Relaxed structures: I4/mmm In(110) on Fm-3m PaN(110)

6 cells of In(110) on 4 of PaN(110), with [001] along [001]; the film is strained by +4.5% and −0.5% in the plane and −3.3% along its normal. The learned potential PET-MAD placed the film on the substrate, for up to three pairs of terminations. DFT then relaxed up to 6 Å on each side of the interface, with the rest of the substrate held and the rest of the film rigid, and the same atoms of each slab alone.

The interface (In30N28Pa28), relaxed in r2SCAN+rVV10:
86
Lattice="0 4.9353 0 -13.9593 0 0 0 0 35.84" pbc="T T F"
Pa -13.952 4.901 6.835
Pa -10.463 4.901 6.835
Pa -6.973 4.901 6.835
Pa -3.483 4.901 6.835
N -13.955 2.543 6.962
N -10.465 2.543 6.962
N -6.975 2.543 6.962
N -3.485 2.543 6.962
Pa -12.207 2.454 8.4
Pa -8.717 2.454 8.4
Pa -5.227 2.454 8.4
Pa -1.737 2.454 8.4
N -12.216 4.929 8.372
N -8.726 4.929 8.372
N -5.236 4.929 8.372
N -1.747 4.929 8.372
Pa -13.95 0.001 10.199
Pa -10.461 0.001 10.199
Pa -6.971 0.001 10.199
Pa -3.481 0.001 10.199
N -10.469 2.484 10.28
N -6.979 2.484 10.28
N -3.489 2.484 10.28
N 0.001 2.484 10.28
N -12.214 0 11.954
N -8.725 0 11.954
N -5.235 0 11.954
N -1.745 0 11.954
Pa -12.214 2.468 11.954
Pa -8.725 2.468 11.954
Pa -5.235 2.468 11.954
Pa -1.745 2.468 11.954
Pa -10.476 0.003 13.7
Pa -6.974 0.002 13.7
N -10.483 2.47 13.671
N -6.966 2.469 13.671
N -3.486 2.466 13.693
N -0.004 2.464 13.692
Pa -3.487 4.934 13.72
Pa -0.003 4.934 13.72
Pa -8.724 2.479 15.394
N -12.2 0.001 15.535
N -8.724 0.01 15.47
Pa -12.209 2.471 15.462
Pa -5.24 2.468 15.462
Pa -1.745 2.461 15.48
N -5.248 4.93 15.535
N -1.745 4.923 15.545
N -13.951 2.492 17.015
N -10.463 2.474 16.961
N -6.985 2.483 16.962
N -3.499 2.531 17.015
Pa -10.428 0.021 17.168
Pa -7.02 0.02 17.169
Pa -13.941 4.928 17.194
Pa -3.508 4.923 17.196
In -8.725 2.503 18.739
In -13.547 2.427 19.414
In -3.909 2.416 19.416
In -1.742 0.032 19.985
In -5.566 4.838 19.999
In -11.89 4.856 19.992
In -8.728 0.053 20.452
In -10.742 2.419 21.929
In -6.696 2.386 21.927
In -1.738 2.557 21.979
In -13.475 0.131 22.38
In -3.95 0.127 22.373
In -11.038 0.136 24.399
In -6.385 0.136 24.399
In -1.732 0.136 24.399
In -13.365 2.604 24.399
In -8.712 2.604 24.399
In -4.059 2.604 24.399
In -13.364 0.13 26.655
In -8.711 0.13 26.655
In -4.058 0.13 26.655
In -11.038 2.598 26.655
In -6.385 2.598 26.655
In -1.732 2.598 26.655
In -11.037 0.136 28.937
In -6.384 0.136 28.937
In -1.731 0.136 28.937
In -13.364 2.604 28.937
In -8.711 2.604 28.937
In -4.058 2.604 28.937

The strained slab of I4/mmm In(110) alone (In30), relaxed in r2SCAN+rVV10:
30
Lattice="0 4.9353 0 -13.9593 0 0 0 0 22.4" pbc="T T F"
In -11.022 0.144 6.662
In -6.369 0.144 6.662
In -1.716 0.144 6.662
In -13.348 2.612 6.662
In -8.695 2.612 6.662
In -4.042 2.612 6.662
In -13.349 0.141 8.944
In -8.695 0.141 8.944
In -4.042 0.141 8.944
In -11.022 2.609 8.944
In -6.369 2.609 8.944
In -1.716 2.609 8.944
In -11.022 0.142 11.2
In -6.368 0.142 11.2
In -1.715 0.142 11.2
In -13.348 2.61 11.2
In -8.695 2.61 11.2
In -4.042 2.61 11.2
In -13.348 0.136 13.456
In -8.694 0.136 13.456
In -4.041 0.136 13.456
In -11.021 2.604 13.456
In -6.368 2.604 13.456
In -1.715 2.604 13.456
In -11.021 0.142 15.738
In -6.367 0.142 15.738
In -1.714 0.142 15.738
In -13.347 2.61 15.738
In -8.694 2.61 15.738
In -4.041 2.61 15.738
